Relaxed crystal structures

Ti3SnO7 (P21/m), relaxed in r2SCANh:
{"group": "P2_1/m", "cell": {"a": 6.541, "b": 3.77, "c": 10.717, "beta": 97.99}, "sites": [["Sn", "2e", 0.0015, 0.25, 0.1385], ["Ti", "2e", 0.25, 0.25, 0.656], ["Ti", "2e", 0.5483, 0.25, 0.8952], ["Ti", "2e", 0.6946, 0.25, 0.5648], ["O", "2e", 0.249, 0.25, 0.827], ["O", "2e", 0.3564, 0.25, 0.4807], ["O", "2e", 0.4682, 0.25, 0.0725], ["O", "2e", 0.5686, 0.25, 0.717], ["O", "2e", 0.7393, 0.25, 0.3819], ["O", "2e", 0.8424, 0.25, 0.9509], ["O", "2e", 0.958, 0.25, 0.6233]]}

Bi3TaO7 (Cmcm), relaxed in r2SCANh:
{"group": "Cmcm", "cell": {"a": 11.026, "b": 7.541, "c": 7.578}, "sites": [["Bi", "4a", 0, 0, 0], ["Bi", "8g", 0.2427, 0.2774, 0.25], ["Ta", "4b", 0, 0.5, 0], ["O", "16h", 0.125, 0.3142, 0.954], ["O", "8g", 0.1303, 0.0245, 0.25], ["O", "4c", 0, 0.4289, 0.25]]}

NbSb3O7 (P-1), relaxed in r2SCANh:
{"group": "P-1", "cell": {"a": 6.603, "b": 7.392, "c": 7.451, "alpha": 68.92, "beta": 86.36, "gamma": 76.03}, "sites": [["Sb", "2i", 0.2418, 0.5307, 0.3942], ["Sb", "2i", 0.2906, 0.5467, 0.8533], ["Sb", "2i", 0.5317, -0.0268, 0.7651], ["Nb", "1a", 0, 0, 0], ["Nb", "1b", 0, 0, 0.5], ["O", "2i", 0.0971, 0.9471, 0.7633], ["O", "2i", 0.187, 0.7292, 0.5285], ["O", "2i", 0.1026, 0.7157, 0.1525], ["O", "2i", 0.2329, 0.1161, 0.3855], ["O", "2i", 0.2778, 0.053, 0.0302], ["O", "2i", 0.4868, 0.3226, 0.1154], ["O", "2i", 0.4866, 0.4089, 0.7042]]}

PbTi3O7 (I-4m2), relaxed in r2SCANh:
{"group": "I-4m2", "cell": {"a": 3.836, "c": 17.26}, "sites": [["Pb", "2d", 0, 0.5, 0.75], ["Ti", "2a", 0, 0, 0], ["Ti", "4f", 0, 0.5, 0.1339], ["O", "2c", 0, 0.5, 0.25], ["O", "4f", 0, 0.5, 0.0202], ["O", "4e", 0, 0, 0.1153], ["O", "4e", 0, 0, 0.3537]]}

ZnMo3O7 (R3), relaxed in r2SCANh:
{"group": "R3", "cell": {"a": 7.541, "c": 7.492}, "sites": [["Zn", "3a", 0, 0, 0.3], ["Mo", "9b", 0.2106, 0.1703, 0.8504], ["O", "3a", 0, 0, 0.0401], ["O", "9b", 0.2666, 0.2293, 0.3481], ["O", "9b", 0.7573, 0.812, 0.6916]]}

BeW3O7 (P63), relaxed in r2SCANh:
{"group": "P6_3", "cell": {"a": 7.266, "c": 4.901}, "sites": [["Be", "2a", 0, 0, 0.25], ["W", "6c", 0.2819, 0.4445, 0.0149], ["O", "2b", "1/3", "2/3", 0.3016], ["O", "6c", 0.3906, 0.9193, 0.7715], ["O", "6c", 0.0446, 0.2311, 0.2548]]}

BeMo3O7 (P63), relaxed in r2SCANh:
{"group": "P6_3", "cell": {"a": 7.258, "c": 4.874}, "sites": [["Be", "2a", 0, 0, 0.25], ["Mo", "6c", 0.2802, 0.4451, 0.0176], ["O", "2b", "1/3", "2/3", 0.301], ["O", "6c", 0.3913, 0.9178, 0.777], ["O", "6c", 0.0466, 0.2317, 0.257]]}

Bi3NbO7 (P-1), relaxed in r2SCANh:
{"group": "P-1", "cell": {"a": 6.646, "b": 6.97, "c": 7.618, "alpha": 73.09, "beta": 88.84, "gamma": 75.37}, "sites": [["Bi", "2i", 0.2598, 0.4905, 0.3801], ["Bi", "2i", 0.2668, 0.5402, 0.8712], ["Bi", "2i", 0.486, 0.0144, 0.757], ["Nb", "1a", 0, 0, 0], ["Nb", "1b", 0, 0, 0.5], ["O", "2i", 0.0924, 0.9297, 0.7684], ["O", "2i", 0.1002, 0.698, 0.5278], ["O", "2i", 0.1045, 0.6988, 0.1268], ["O", "2i", 0.2741, 0.0395, 0.4328], ["O", "2i", 0.2749, 0.0494, 0.0336], ["O", "2i", 0.4734, 0.3334, 0.1285], ["O", "2i", 0.4751, 0.3827, 0.6901]]}

Bi3NbO7 (C2221), relaxed in r2SCANh:
{"group": "C222_1", "cell": {"a": 10.895, "b": 7.857, "c": 7.591}, "sites": [["Bi", "4b", 0, 0.4511, 0.25], ["Bi", "8c", 0.2446, 0.2385, -0.0085], ["Nb", "4b", 0, -0.0066, 0.25], ["O", "8c", 0.1146, 0.2043, 0.2895], ["O", "8c", 0.1297, 0.8401, 0.3035], ["O", "4a", 0.1355, 0.5, 0], ["O", "4a", 0.8623, 0.5, 0], ["O", "4a", 0.0539, 0, 0]]}

ZnTi3O7 (R3), relaxed in r2SCANh:
{"group": "R3", "cell": {"a": 7.619, "c": 7.26}, "sites": [["Zn", "3a", 0, 0, 0.275], ["Ti", "9b", 0.268, 0.1827, 0.8813], ["O", "3a", 0, 0, 0.0074], ["O", "9b", 0.2439, 0.2322, 0.364], ["O", "9b", 0.7552, 0.8237, 0.737]]}
